Relaxed crystal structures

GeC (P63mc), relaxed in r2SCAN:
{"group": "P6_3mc", "cell": {"a": 3.22, "c": 5.301}, "sites": [["Ge", "2b", "1/3", "2/3", 0], ["C", "2b", "1/3", "2/3", 0.3747]]}
